Relaxed point defects in Rb2GaSb2 (Pnma)

Each is one defect in a periodic cell, named by the atoms that it adds and removes. Nearby atoms may have rearranged, and its site needn't be the most stable one. Unless it was free, the lattice is the bulk crystal's, which may come from another functional.

Rb in place of one Ga atom (Ga15Rb33Sb32, charge +2), loosely relaxed in r2SCAN+rVV10:
80
Lattice="0 10.7085 -9.2291 0 10.7085 9.2291 15.4173 0 0" pbc="T T T"
Rb 4.252 11.167 -8.047
Rb 0.331 11.054 -7.325
Rb 8.077 11.116 -6.711
Ga 2.863 8.057 -6.616
Sb 5.401 8.104 -5.801
Rb 11.971 11.005 -5.831
Ga 14.029 7.997 -5.671
Sb 2.867 13.384 -5.332
Sb 1.024 8.022 -4.774
Sb 5.588 13.383 -4.827
Sb 9.895 8.032 -4.749
Sb 14.397 13.384 -4.704
Sb 10.109 13.383 -3.692
Sb 12.482 7.986 -3.625
Rb 3.518 5.741 -3.481
Rb 3.465 10.246 -3.544
Rb 3.464 16.52 -3.541
Ga 1.134 13.383 -3.342
Ga 12.642 13.384 -2.833
Rb 7.46 10.284 -2.705
Rb 7.459 16.483 -2.704
Rb 7.406 5.726 -2.535
Rb 15.121 5.688 -2.059
Ga 4.917 2.674 -2.045
Rb 15.007 10.088 -1.99
Rb 15.008 16.68 -1.99
Rb 4.302 13.379 -1.585
Ga 9.153 13.383 -1.375
Sb 2.396 2.675 -1.22
Ga 9.143 2.673 -1.075
Rb 11.218 5.728 -1.114
Rb 11.211 10.361 -1.139
Rb 11.21 16.404 -1.138
Sb 4.807 8.11 -0.998
Sb 4.807 18.661 -0.999
Sb 0.927 13.385 -0.75
Sb 13.476 13.383 -0.34
Sb 6.731 2.675 -0.187
Sb 13.29 2.674 -0.154
Sb 2.203 8.049 0.109
Sb 8.756 8.047 0.106
Sb 2.203 18.721 0.108
Sb 8.755 18.719 0.106
Sb 7.24 13.386 0.282
Sb 10.696 2.674 0.976
Ga 6.368 8.005 1.038
Sb 10.234 13.383 0.96
Ga 6.368 18.762 1.038
Rb 4.251 4.892 1.183
Sb 13.09 8.063 1.165
Sb 13.092 18.703 1.162
Rb 4.419 11.025 1.362
Rb 4.417 15.741 1.359
Rb 0.331 5.006 1.903
Ga 10.564 8.051 1.968
Ga 10.565 18.718 1.967
Rb 0.322 10.992 2.092
Rb 0.322 15.775 2.092
Rb 8.077 4.944 2.519
Ga 2.862 8.002 2.614
Rb 8.085 10.94 2.872
Rb 8.083 15.825 2.872
Rb 11.97 5.053 3.398
Sb 5.4 7.951 3.427
Rb 11.936 11.138 3.417
Rb 11.936 15.629 3.416
Ga 14.031 8.063 3.558
Sb 2.938 13.383 3.579
Sb 1.026 8.036 4.459
Sb 9.893 8.03 4.481
Sb 5.562 13.383 4.671
Sb 14.428 13.384 4.7
Sb 12.481 8.073 5.602
Ga 1.404 13.384 5.634
Rb 3.516 10.317 5.747
Sb 10.09 13.383 5.767
Ga 12.612 13.383 6.562
Rb 7.406 10.333 6.693
Rb 15.121 10.371 7.171
Rb 11.219 10.333 8.115

Rb in place of one Ga atom (Ga15Rb33Sb32, charge +4), relaxed in r2SCAN+rVV10:
80
Lattice="0 10.7085 -9.2291 0 10.7085 9.2291 15.4173 0 0" pbc="T T T"
Rb 4.145 11.479 -7.908
Rb 0.213 11.123 -7.322
Rb 8.262 11.15 -6.791
Ga 2.958 8.326 -6.492
Ga 14.076 8.078 -5.651
Sb 5.499 8.386 -5.671
Rb 12.032 11.05 -5.721
Sb 1.543 14.839 -5.064
Sb 14.35 13.736 -4.911
Sb 9.878 8.006 -4.831
Sb 1.062 8.309 -4.688
Sb 3.975 13.71 -3.989
Sb 12.449 7.901 -3.684
Rb 3.614 5.818 -3.609
Sb 10.056 13.402 -3.616
Rb 3.633 10.176 -3.164
Ga 12.623 13.506 -2.845
Rb 7.507 5.727 -2.723
Rb 7.31 16.481 -2.662
Rb 7.463 10.215 -2.645
Rb 3.437 16.841 -2.555
Rb 15.162 5.45 -2.535
Rb 0.813 12.335 -2.365
Rb 14.986 16.556 -1.694
Sb 2.452 2.628 -1.645
Rb 14.831 9.323 -1.565
Rb 11.148 10.29 -1.267
Ga 4.415 13.485 -1.345
Ga 9.197 2.635 -1.171
Rb 11.215 5.659 -1.175
Ga 9.106 13.359 -1.232
Rb 11.143 16.422 -1.151
Sb 4.888 7.822 -0.883
Sb 4.911 19.356 -0.834
Sb 13.349 2.555 -0.422
Sb 6.735 2.726 -0.376
Sb 13.285 13.308 -0.323
Sb 6.723 13.324 -0.191
Sb 8.756 18.717 0.104
Sb 2.299 7.913 0.199
Sb 8.754 7.986 0.157
Sb 2.29 19.048 0.236
Sb 2.443 13.469 0.427
Sb 10.813 2.582 0.828
Sb 10.687 13.313 0.806
Rb 4.093 4.708 1.131
Rb 15.357 5.119 1.208
Ga 6.406 7.771 1.17
Sb 13.016 7.971 1.21
Sb 13.157 18.771 1.164
Ga 6.461 19.11 1.167
Rb 4.741 16.165 1.268
Rb 4.631 10.79 1.422
Ga 10.621 18.764 1.918
Ga 10.522 8.014 2.027
Rb 0.328 10.816 2.044
Rb 0.38 16.003 2.092
Rb 8.118 4.849 2.433
Rb 8.216 11.049 2.532
Rb 8.228 15.678 2.519
Ga 2.974 7.699 2.679
Sb 3.133 13.69 3.297
Rb 11.96 15.652 3.325
Rb 11.692 5.002 3.352
Rb 11.941 10.999 3.388
Sb 5.444 7.625 3.558
Ga 14.039 7.751 3.553
Sb 5.757 13.332 4.401
Sb 14.409 13.268 4.403
Sb 1.056 7.307 4.456
Sb 9.915 8.042 4.555
Ga 1.394 13.209 5.244
Rb 3.524 10.244 5.477
Sb 12.538 7.918 5.591
Sb 10.069 13.352 5.627
Ga 12.606 13.301 6.345
Rb 7.541 10.355 6.539
Ga 5.014 13.325 6.906
Rb 15.185 10.262 7.146
Rb 11.238 10.246 8.013

Rb in place of one Ga atom (Ga15Rb33Sb32, charge -2), relaxed in r2SCAN+rVV10:
80
Lattice="0 10.7085 -9.2291 0 10.7085 9.2291 15.4173 0 0" pbc="T T T"
Rb 4.257 11.125 -8.136
Rb 0.235 11.075 -7.21
Rb 7.991 11.022 -6.752
Ga 2.778 7.93 -6.744
Sb 5.327 7.831 -6.001
Ga 13.967 8.064 -5.572
Sb 2.774 13.354 -5.608
Rb 11.804 11.126 -5.549
Sb 5.608 13.438 -5.287
Sb 0.996 7.9 -4.806
Sb 9.817 8.03 -4.694
Sb 14.355 13.371 -4.49
Rb 3.533 10.172 -4.039
Rb 3.605 16.329 -3.721
Rb 3.533 5.731 -3.538
Sb 12.418 8.07 -3.52
Ga 1.305 13.381 -3.416
Sb 10.135 13.369 -3.101
Rb 7.404 5.755 -2.603
Rb 7.618 10.556 -2.555
Rb 7.436 16.103 -2.569
Ga 12.705 13.374 -2.48
Rb 4.518 12.685 -2.206
Rb 15.146 10.314 -2.072
Ga 4.925 2.681 -2.048
Rb 15.131 5.704 -2.01
Rb 15.096 16.477 -2.046
Sb 2.395 2.685 -1.223
Sb 4.745 8.223 -1.155
Sb 4.721 18.732 -1.178
Ga 9.159 2.686 -1.024
Rb 11.222 5.714 -1.026
Rb 11.35 10.41 -0.877
Sb 1.508 13.462 -0.858
Rb 11.284 16.339 -0.912
Ga 9.182 13.375 -0.642
Sb 6.736 2.701 -0.181
Sb 13.296 2.678 -0.087
Sb 2.156 8.05 0.034
Sb 13.51 13.387 0.009
Sb 2.126 18.795 -0.006
Sb 8.762 8.07 0.099
Sb 6.789 13.466 0.119
Sb 8.74 18.712 0.075
Rb 4.098 15.608 0.85
Ga 6.309 8.166 0.896
Ga 6.285 18.64 0.853
Sb 10.685 2.683 1.054
Rb 4.243 4.966 1.105
Rb 4.177 11.203 1.093
Sb 13.067 7.945 1.302
Sb 10.86 13.367 1.265
Sb 13.025 18.804 1.27
Ga 10.518 8.017 2.04
Rb 0.316 11.071 1.99
Rb 0.28 15.701 1.987
Ga 10.482 18.754 2.022
Rb 0.262 4.958 2.055
Rb 8.011 5.068 2.484
Ga 2.813 8.066 2.539
Rb 8.11 11.181 2.624
Rb 8.091 15.641 2.651
Sb 5.352 8.121 3.287
Rb 11.993 11.026 3.64
Sb 2.965 13.452 3.562
Rb 11.976 15.734 3.626
Rb 11.808 4.927 3.7
Ga 14.013 7.966 3.694
Sb 1.052 8.032 4.475
Sb 9.839 8.027 4.547
Sb 5.579 13.402 4.688
Sb 14.448 13.386 4.739
Rb 3.509 10.38 5.613
Ga 1.445 13.412 5.62
Sb 12.435 7.985 5.73
Sb 10.13 13.387 5.831
Rb 7.408 10.332 6.603
Ga 12.654 13.389 6.629
Rb 15.134 10.366 7.178
Rb 11.211 10.355 8.19

Rb in place of one Ga atom (Ga15Rb33Sb32, charge +1, atomic moments summing to 0.4 μB), relaxed in r2SCAN+rVV10:
80
Lattice="0 10.7085 -9.2291 0 10.7085 9.2291 15.4173 0 0" pbc="T T T"
Rb 4.252 11.148 -8.117
Rb 0.324 11.034 -7.314
Rb 8.084 11.1 -6.727
Ga 2.839 8.047 -6.642
Sb 5.386 8.1 -5.859
Rb 11.961 11.01 -5.773
Ga 14.008 8.004 -5.608
Sb 2.909 13.384 -5.413
Sb 5.627 13.384 -4.858
Sb 1.025 8.01 -4.762
Sb 9.86 8.042 -4.734
Sb 14.416 13.38 -4.714
Sb 12.443 8.013 -3.573
Rb 3.476 10.255 -3.616
Sb 10.147 13.384 -3.609
Rb 3.473 16.507 -3.616
Rb 3.531 5.729 -3.539
Ga 1.175 13.381 -3.398
Ga 12.701 13.381 -2.793
Rb 7.487 10.336 -2.637
Rb 7.485 16.431 -2.638
Rb 7.423 5.723 -2.542
Ga 4.931 2.676 -2.07
Rb 15.122 5.682 -2.077
Rb 15.023 10.093 -1.997
Rb 15.022 16.675 -1.996
Rb 4.332 13.38 -1.639
Sb 2.403 2.676 -1.256
Ga 9.196 13.384 -1.284
Rb 11.239 5.716 -1.066
Sb 4.781 8.115 -1.052
Sb 4.779 18.657 -1.056
Ga 9.162 2.677 -1.026
Rb 11.242 10.407 -1.024
Rb 11.244 16.359 -1.027
Sb 1.027 13.381 -0.8
Sb 13.605 13.382 -0.338
Sb 6.729 2.676 -0.192
Sb 13.315 2.675 -0.132
Sb 2.179 8.039 0.088
Sb 8.759 8.04 0.09
Sb 2.179 18.728 0.087
Sb 8.76 18.731 0.093
Sb 7.175 13.383 0.268
Sb 10.714 2.68 1.024
Ga 6.352 8 0.977
Ga 6.35 18.769 0.974
Rb 4.251 4.91 1.115
Sb 10.111 13.385 1.095
Sb 13.077 8.058 1.219
Sb 13.08 18.71 1.218
Rb 4.379 11.033 1.291
Rb 4.377 15.733 1.289
Rb 0.325 5.023 1.916
Ga 10.539 8.053 1.989
Ga 10.542 18.713 1.989
Rb 0.308 10.999 2.078
Rb 0.309 15.769 2.078
Rb 8.085 4.959 2.504
Ga 2.838 8.012 2.588
Rb 8.025 10.905 2.838
Rb 8.026 15.862 2.837
Sb 5.385 7.955 3.372
Rb 11.961 5.046 3.457
Rb 11.905 11.127 3.466
Sb 2.949 13.384 3.543
Rb 11.905 15.64 3.466
Ga 14.007 8.056 3.62
Sb 1.024 8.047 4.467
Sb 9.865 8.016 4.497
Sb 5.576 13.385 4.648
Sb 14.422 13.385 4.695
Ga 1.414 13.385 5.593
Sb 12.448 8.045 5.659
Rb 3.53 10.332 5.691
Sb 10.102 13.385 5.813
Ga 12.631 13.384 6.59
Rb 7.422 10.34 6.687
Rb 15.121 10.378 7.151
Rb 11.243 10.341 8.162

Rb in place of one Ga atom (Ga15Rb33Sb32, charge +3, atomic moments summing to 0.4 μB), relaxed in r2SCAN+rVV10:
80
Lattice="0 10.7085 -9.2291 0 10.7085 9.2291 15.4173 0 0" pbc="T T T"
Rb 4.121 11.439 -7.901
Rb 0.232 11.081 -7.347
Rb 8.229 11.149 -6.765
Ga 2.922 8.28 -6.527
Rb 11.996 11.021 -5.756
Ga 14.051 8.045 -5.66
Sb 5.468 8.369 -5.71
Sb 1.695 14.534 -4.999
Sb 14.407 13.566 -4.93
Sb 9.853 7.999 -4.821
Sb 1.035 8.24 -4.713
Sb 4.176 13.472 -3.978
Sb 12.428 7.889 -3.686
Rb 3.596 5.797 -3.634
Sb 10.09 13.381 -3.619
Rb 3.567 10.049 -3.132
Ga 12.677 13.42 -2.873
Rb 3.373 16.815 -2.801
Rb 7.508 5.716 -2.721
Rb 7.381 10.269 -2.652
Rb 7.277 16.45 -2.662
Rb 15.186 5.473 -2.427
Rb 0.871 12.287 -2.29
Rb 15.005 16.509 -2.02
Sb 2.454 2.646 -1.629
Rb 14.786 9.354 -1.587
Rb 11.117 10.29 -1.273
Ga 4.498 13.439 -1.348
Ga 9.148 13.362 -1.23
Rb 11.177 16.426 -1.186
Ga 9.189 2.664 -1.117
Rb 11.221 5.685 -1.138
Sb 4.897 7.729 -0.902
Sb 4.88 19.264 -0.883
Sb 13.353 2.621 -0.356
Sb 6.725 2.721 -0.328
Sb 13.329 13.29 -0.343
Sb 6.79 13.339 -0.149
Sb 2.285 7.915 0.134
Sb 8.721 7.993 0.132
Sb 8.75 18.709 0.096
Sb 2.266 18.984 0.194
Sb 2.511 13.438 0.431
Sb 10.74 13.322 0.798
Sb 10.804 2.638 0.889
Ga 6.435 19.095 1.127
Rb 4.053 4.708 1.231
Ga 6.387 7.738 1.163
Sb 12.985 8.033 1.212
Rb 4.741 16.143 1.227
Sb 13.129 18.734 1.156
Rb 15.403 5.203 1.448
Rb 4.668 10.762 1.383
Ga 10.599 18.732 1.926
Ga 10.489 8.01 2.002
Rb 0.341 10.872 2.046
Rb 0.336 15.965 1.987
Rb 8.136 4.873 2.484
Rb 8.22 11.048 2.531
Rb 8.231 15.677 2.515
Ga 2.894 7.804 2.652
Sb 3.156 13.693 3.302
Rb 11.81 5.037 3.405
Rb 11.907 11.041 3.409
Rb 11.949 15.651 3.362
Sb 5.39 7.658 3.535
Ga 14.009 7.982 3.567
Sb 14.409 13.309 4.438
Sb 5.774 13.352 4.436
Sb 1.01 7.888 4.452
Sb 9.846 8.018 4.517
Ga 1.406 13.224 5.25
Rb 3.587 10.318 5.488
Sb 12.455 8.027 5.594
Sb 10.076 13.366 5.684
Ga 12.624 13.322 6.398
Rb 7.524 10.355 6.556
Ga 5.015 13.361 6.94
Rb 15.169 10.301 7.126
Rb 11.244 10.301 8.078

Rb in place of one Ga atom (Ga15Rb33Sb32, charge -1, atomic moments summing to 0.5 μB), relaxed in r2SCAN+rVV10:
80
Lattice="0 10.7085 -9.2291 0 10.7085 9.2291 15.4173 0 0" pbc="T T T"
Rb 4.244 11.115 -8.134
Rb 0.261 11.061 -7.235
Rb 7.979 11.024 -6.75
Ga 2.781 7.921 -6.749
Sb 5.332 7.814 -6.011
Ga 13.972 8.063 -5.574
Rb 11.828 11.099 -5.6
Sb 2.814 13.358 -5.553
Sb 5.626 13.418 -5.138
Sb 1.006 7.934 -4.808
Sb 9.817 8.032 -4.698
Sb 14.374 13.379 -4.556
Rb 3.596 10.168 -4.056
Rb 3.616 16.357 -3.735
Rb 3.525 5.742 -3.525
Sb 12.416 8.064 -3.527
Ga 1.273 13.38 -3.424
Sb 10.139 13.364 -3.191
Rb 7.397 5.755 -2.579
Rb 7.627 10.518 -2.581
Ga 12.701 13.379 -2.594
Rb 7.458 16.15 -2.576
Rb 15.135 10.238 -2.106
Rb 15.092 16.549 -2.077
Ga 4.911 2.684 -2.046
Rb 15.12 5.713 -2.023
Rb 4.436 12.66 -2.037
Sb 2.386 2.692 -1.217
Sb 4.724 18.714 -1.179
Sb 4.744 8.269 -1.138
Ga 9.134 2.684 -1.013
Rb 11.215 5.717 -1.021
Rb 11.37 10.389 -0.912
Rb 11.286 16.363 -0.946
Sb 1.329 13.441 -0.826
Ga 9.252 13.373 -0.74
Sb 6.712 2.696 -0.17
Sb 13.282 2.68 -0.083
Sb 13.585 13.41 -0.144
Sb 2.154 8.078 0.038
Sb 2.127 18.768 -0.012
Sb 8.766 8.078 0.101
Sb 6.893 13.445 0.138
Sb 8.748 18.706 0.071
Ga 6.295 18.64 0.846
Ga 6.317 8.157 0.904
Rb 4.127 15.6 0.887
Sb 10.668 2.683 1.053
Rb 4.247 4.962 1.128
Rb 4.247 11.168 1.215
Sb 10.906 13.369 1.206
Sb 13.064 7.97 1.301
Sb 13.029 18.786 1.268
Rb 0.289 4.974 2.016
Ga 10.516 8.019 2.042
Rb 0.272 11.037 2.034
Rb 0.251 15.745 2.033
Ga 10.486 18.746 2.02
Rb 8.002 5.049 2.498
Ga 2.818 8.066 2.539
Rb 8.135 11.127 2.663
Rb 8.09 15.687 2.681
Sb 5.36 8.098 3.296
Rb 11.833 4.953 3.644
Sb 2.937 13.472 3.569
Rb 11.942 15.74 3.646
Ga 14.012 7.982 3.692
Rb 11.965 11.02 3.673
Sb 1.054 8.034 4.468
Sb 9.835 8.019 4.55
Sb 5.559 13.406 4.686
Sb 14.423 13.395 4.749
Rb 3.503 10.377 5.627
Ga 1.42 13.418 5.63
Sb 12.432 7.991 5.723
Sb 10.101 13.391 5.84
Rb 7.399 10.333 6.624
Ga 12.626 13.392 6.638
Rb 15.124 10.369 7.18
Rb 11.21 10.353 8.194

Rb in place of one Sb atom (Ga16Rb33Sb31, charge +2), relaxed in r2SCAN+rVV10:
80
Lattice="0 10.7085 -9.2291 0 10.7085 9.2291 15.4173 0 0" pbc="T T T"
Rb 4.133 11.178 -8.009
Rb 0.274 11 -7.204
Rb 8.34 10.857 -6.921
Ga 2.819 8.061 -6.576
Sb 5.359 8.151 -5.775
Rb 12.016 10.943 -5.701
Ga 13.995 7.899 -5.645
Sb 3.386 13.384 -4.884
Sb 9.864 7.917 -4.78
Sb 0.978 7.967 -4.735
Rb 6.777 13.379 -4.66
Sb 14.382 13.385 -4.557
Sb 10.109 13.385 -3.65
Rb 3.552 5.705 -3.574
Sb 12.446 7.907 -3.606
Ga 1.225 13.383 -3.418
Rb 3.269 10.093 -3.22
Rb 3.264 16.669 -3.224
Rb 7.325 9.88 -2.68
Ga 12.57 13.384 -2.683
Rb 7.327 16.88 -2.682
Rb 7.484 5.604 -2.544
Ga 4.177 13.382 -2.302
Rb 15.163 5.674 -2.042
Ga 4.952 2.674 -1.89
Rb 14.941 10.204 -1.908
Rb 14.943 16.564 -1.908
Ga 8.902 13.383 -1.379
Sb 2.4 2.675 -1.195
Rb 11.094 10.325 -1.231
Rb 11.095 16.441 -1.231
Rb 11.286 5.727 -1.012
Sb 4.771 7.834 -0.958
Sb 4.767 18.93 -0.953
Ga 9.202 2.674 -0.862
Sb 1.917 13.382 -0.923
Sb 6.342 13.381 -0.816
Sb 13.392 2.676 -0.086
Sb 13.016 13.383 -0.138
Sb 6.762 2.676 0.039
Sb 2.157 7.97 0.146
Sb 8.721 8.078 0.103
Sb 8.724 18.689 0.102
Sb 2.15 18.799 0.146
Sb 10.309 13.383 0.787
Rb 4.208 11.045 1.003
Rb 4.21 15.718 1.002
Sb 10.825 2.676 1.127
Ga 6.321 7.96 1.061
Ga 6.324 18.811 1.062
Rb 4.131 4.877 1.224
Sb 13.084 8.17 1.178
Sb 13.085 18.599 1.177
Rb 0.273 5.059 2.023
Ga 10.564 8.158 1.955
Rb 0.34 11.127 2.045
Rb 0.342 15.642 2.045
Ga 10.566 18.611 1.954
Rb 8.341 5.2 2.31
Rb 7.913 11.061 2.553
Rb 7.911 15.705 2.553
Ga 2.816 7.999 2.655
Rb 12.015 5.113 3.526
Sb 5.356 7.906 3.454
Rb 11.878 11.234 3.451
Rb 11.877 15.534 3.45
Ga 13.998 8.163 3.584
Sb 3.086 13.384 3.603
Sb 0.978 8.097 4.5
Sb 9.866 8.139 4.451
Sb 5.659 13.384 4.824
Sb 14.461 13.384 4.755
Sb 12.45 8.154 5.622
Ga 1.476 13.382 5.616
Rb 3.548 10.355 5.657
Sb 10.104 13.383 5.949
Rb 7.484 10.454 6.682
Ga 12.661 13.384 6.65
Rb 15.164 10.384 7.188
Rb 11.285 10.33 8.215

Rb in place of one Sb atom (Ga16Rb33Sb31, charge -2), relaxed in r2SCAN+rVV10:
80
Lattice="0 10.7085 -9.2291 0 10.7085 9.2291 15.4173 0 0" pbc="T T T"
Rb 4.2 10.827 -8.449
Rb 0.089 11.1 -7.142
Ga 2.72 7.982 -6.747
Rb 7.958 10.99 -6.609
Sb 5.264 7.968 -6.005
Ga 13.955 8.073 -5.513
Rb 11.789 11.129 -5.459
Sb 1.011 8.136 -4.781
Sb 9.81 8.033 -4.637
Sb 6.157 13.304 -4.395
Sb 14.354 13.374 -4.374
Ga 1.543 13.254 -4.132
Rb 3.64 10.517 -3.835
Rb 3.603 16.304 -3.774
Rb 3.464 5.826 -3.585
Sb 12.411 8.06 -3.461
Sb 10.068 13.393 -3.138
Rb 7.446 5.781 -2.581
Rb 7.487 16.34 -2.557
Rb 7.582 10.443 -2.461
Ga 12.618 13.396 -2.408
Rb 15.208 16.318 -2.154
Ga 5.034 13.358 -2.104
Ga 4.892 2.625 -2.029
Rb 15.134 5.815 -2.014
Rb 15.246 10.489 -2.02
Sb 2.393 13.396 -1.584
Sb 4.787 8.385 -1.278
Sb 2.365 2.587 -1.211
Sb 4.673 18.602 -1.209
Rb 11.25 5.728 -0.91
Rb 11.313 10.371 -0.863
Rb 11.259 16.388 -0.885
Ga 9.085 2.682 -0.849
Ga 9.085 13.391 -0.751
Sb 6.62 2.617 -0.062
Sb 2.137 8.157 -0.102
Sb 13.24 2.67 -0.007
Sb 6.628 13.391 0.024
Sb 2.061 18.655 -0.024
Sb 8.767 8.032 0.119
Sb 13.317 13.381 0.112
Sb 8.707 18.715 0.124
Rb 4.306 5.378 0.196
Ga 6.238 18.618 0.846
Ga 6.289 8.233 0.852
Rb 4.027 15.592 0.885
Rb 4.002 11.08 1.023
Sb 10.644 2.69 1.189
Sb 10.685 13.381 1.264
Sb 12.993 18.789 1.335
Sb 12.997 7.999 1.43
Rb 0.026 5.107 2.063
Ga 10.453 8.015 2.11
Rb 0.309 10.874 2.069
Rb 0.214 15.71 2.054
Ga 10.452 18.765 2.079
Rb 3.677 3.194 2.512
Ga 2.773 7.144 2.468
Rb 7.913 5.096 2.612
Rb 7.963 11.047 2.61
Rb 7.949 15.693 2.6
Sb 5.364 7.998 3.216
Sb 2.917 13.449 3.587
Rb 11.902 11.031 3.704
Rb 11.871 15.717 3.698
Rb 11.805 4.977 3.79
Ga 13.982 8.018 3.841
Sb 1.031 8.06 4.452
Sb 9.76 8.046 4.615
Sb 5.538 13.425 4.707
Sb 14.357 13.408 4.815
Rb 3.568 10.269 5.412
Ga 1.374 13.363 5.64
Sb 12.35 8.017 5.837
Sb 10.014 13.403 5.974
Rb 7.38 10.3 6.614
Ga 12.567 13.399 6.72
Rb 15.097 10.26 7.169
Rb 11.172 10.368 8.288

Rb in place of one Sb atom (Ga16Rb33Sb31, charge -4), relaxed in r2SCAN+rVV10:
80
Lattice="0 10.7085 -9.2291 0 10.7085 9.2291 15.4173 0 0" pbc="T T T"
Rb 4.276 10.766 -8.865
Rb 0.059 10.986 -7.132
Rb 3.604 13.39 -6.756
Ga 2.762 8.886 -6.74
Rb 7.885 10.976 -6.59
Sb 5.365 8.024 -6.007
Ga 13.974 8.042 -5.425
Rb 11.797 11.106 -5.423
Sb 1.01 7.981 -4.795
Sb 9.75 8.036 -4.628
Sb 6.107 13.386 -4.326
Sb 14.353 13.384 -4.33
Ga 1.55 13.385 -4.033
Rb 3.581 10.502 -3.817
Rb 3.582 16.269 -3.815
Rb 3.545 5.833 -3.749
Sb 12.35 8.05 -3.419
Sb 10.035 13.384 -3.103
Rb 7.404 5.785 -2.614
Rb 7.497 10.426 -2.493
Rb 7.495 16.343 -2.493
Ga 12.596 13.384 -2.387
Ga 4.914 2.675 -2.055
Rb 15.235 10.4 -2.115
Rb 15.234 16.37 -2.115
Rb 15.151 5.82 -2.043
Ga 4.976 13.384 -2.03
Sb 2.351 13.384 -1.459
Sb 2.371 2.678 -1.267
Sb 4.746 8.279 -1.278
Sb 4.746 18.492 -1.278
Ga 9.116 2.677 -0.855
Rb 11.241 5.702 -0.923
Rb 11.276 10.377 -0.847
Rb 11.276 16.392 -0.848
Ga 9.04 13.382 -0.712
Sb 6.656 2.676 -0.083
Sb 2.118 8.132 -0.066
Sb 2.118 18.639 -0.066
Sb 13.275 2.674 -0.025
Sb 8.741 8.014 0.102
Sb 6.59 13.385 0.087
Sb 13.302 13.381 0.134
Sb 8.741 18.753 0.104
Rb 4.278 5.298 0.361
Ga 6.263 8.209 0.844
Ga 6.262 18.561 0.844
Rb 4.01 11.033 1.01
Rb 4.011 15.74 1.008
Sb 10.678 2.677 1.188
Sb 10.667 13.382 1.288
Sb 12.977 7.978 1.406
Sb 12.976 18.789 1.405
Rb 0.316 10.903 2.01
Rb 0.315 15.866 2.009
Rb 0.059 5.074 2.098
Ga 10.433 7.988 2.088
Ga 10.433 18.78 2.089
Ga 2.763 7.173 2.489
Rb 7.885 5.085 2.639
Rb 7.958 11.022 2.611
Rb 7.958 15.748 2.611
Sb 5.365 8.037 3.221
Sb 2.945 13.384 3.549
Rb 11.906 11.007 3.697
Rb 11.906 15.762 3.696
Rb 11.796 4.954 3.805
Ga 13.973 8.016 3.806
Sb 1.01 8.081 4.434
Sb 9.752 8.025 4.6
Sb 5.564 13.385 4.679
Sb 14.365 13.384 4.77
Rb 3.546 10.231 5.477
Ga 1.387 13.385 5.588
Sb 12.35 8.009 5.814
Sb 10.041 13.386 5.966
Rb 7.404 10.278 6.615
Ga 12.601 13.384 6.693
Rb 15.15 10.242 7.185
Rb 11.24 10.359 8.305

Rb in place of one Sb atom (Ga16Rb33Sb31, charge +1, atomic moments summing to 0.4 μB), loosely relaxed in r2SCAN+rVV10:
80
Lattice="0 10.7085 -9.2291 0 10.7085 9.2291 15.4173 0 0" pbc="T T T"
Rb 4.15 11.167 -8.075
Rb 0.356 11.098 -7.102
Rb 8.319 10.851 -6.895
Ga 2.826 8.068 -6.584
Sb 5.365 8.161 -5.78
Rb 11.979 10.984 -5.684
Ga 14.02 7.935 -5.636
Sb 3.255 13.366 -5.081
Sb 9.854 7.935 -4.778
Sb 1.006 8.004 -4.72
Rb 6.689 13.44 -4.628
Sb 14.335 13.382 -4.51
Rb 3.54 5.709 -3.585
Sb 12.446 7.92 -3.61
Ga 1.248 13.387 -3.47
Sb 10.074 13.371 -3.529
Rb 3.252 16.726 -3.379
Rb 3.325 10.251 -3.2
Rb 7.472 5.625 -2.601
Rb 7.38 9.937 -2.608
Ga 12.564 13.389 -2.623
Rb 7.313 16.716 -2.534
Ga 4.209 13.764 -2.301
Rb 15.154 5.69 -1.993
Ga 4.942 2.675 -1.922
Rb 14.964 10.248 -1.945
Rb 14.978 16.498 -1.935
Sb 2.388 2.674 -1.218
Rb 11.139 10.346 -1.16
Ga 8.927 13.353 -1.212
Rb 11.118 16.415 -1.178
Rb 11.28 5.713 -1.037
Sb 4.76 7.862 -0.986
Sb 1.909 13.312 -0.976
Sb 4.771 18.873 -0.973
Ga 9.183 2.671 -0.898
Sb 6.419 13.152 -0.697
Sb 13.363 2.673 -0.054
Sb 13.095 13.384 -0.091
Sb 6.752 2.671 0.001
Sb 2.14 7.963 0.127
Sb 8.732 8.039 0.102
Sb 8.728 18.712 0.103
Sb 2.147 18.786 0.136
Sb 10.406 13.38 0.903
Rb 4.194 15.662 0.897
Ga 6.316 7.96 1.03
Rb 4.155 11.034 1.006
Sb 10.771 2.671 1.122
Rb 4.152 4.89 1.146
Ga 6.319 18.798 1.053
Sb 13.08 8.11 1.173
Sb 13.096 18.64 1.188
Ga 10.559 8.133 1.964
Rb 0.329 11.136 2.005
Rb 0.346 15.639 2.013
Ga 10.567 18.626 1.958
Rb 0.363 4.945 2.132
Rb 8.332 5.211 2.309
Rb 7.913 11.083 2.464
Rb 7.898 15.659 2.465
Ga 2.817 7.997 2.631
Sb 5.366 7.901 3.43
Rb 11.884 11.198 3.466
Rb 11.893 15.566 3.468
Rb 11.977 5.067 3.552
Ga 13.983 8.132 3.577
Sb 3.079 13.393 3.594
Sb 9.843 8.106 4.458
Sb 0.967 8.155 4.468
Sb 5.663 13.384 4.801
Sb 14.441 13.381 4.767
Sb 12.437 8.112 5.622
Ga 1.461 13.384 5.604
Rb 3.543 10.354 5.654
Sb 10.104 13.382 5.925
Rb 7.476 10.42 6.623
Ga 12.652 13.382 6.671
Rb 15.151 10.371 7.247
Rb 11.277 10.337 8.202
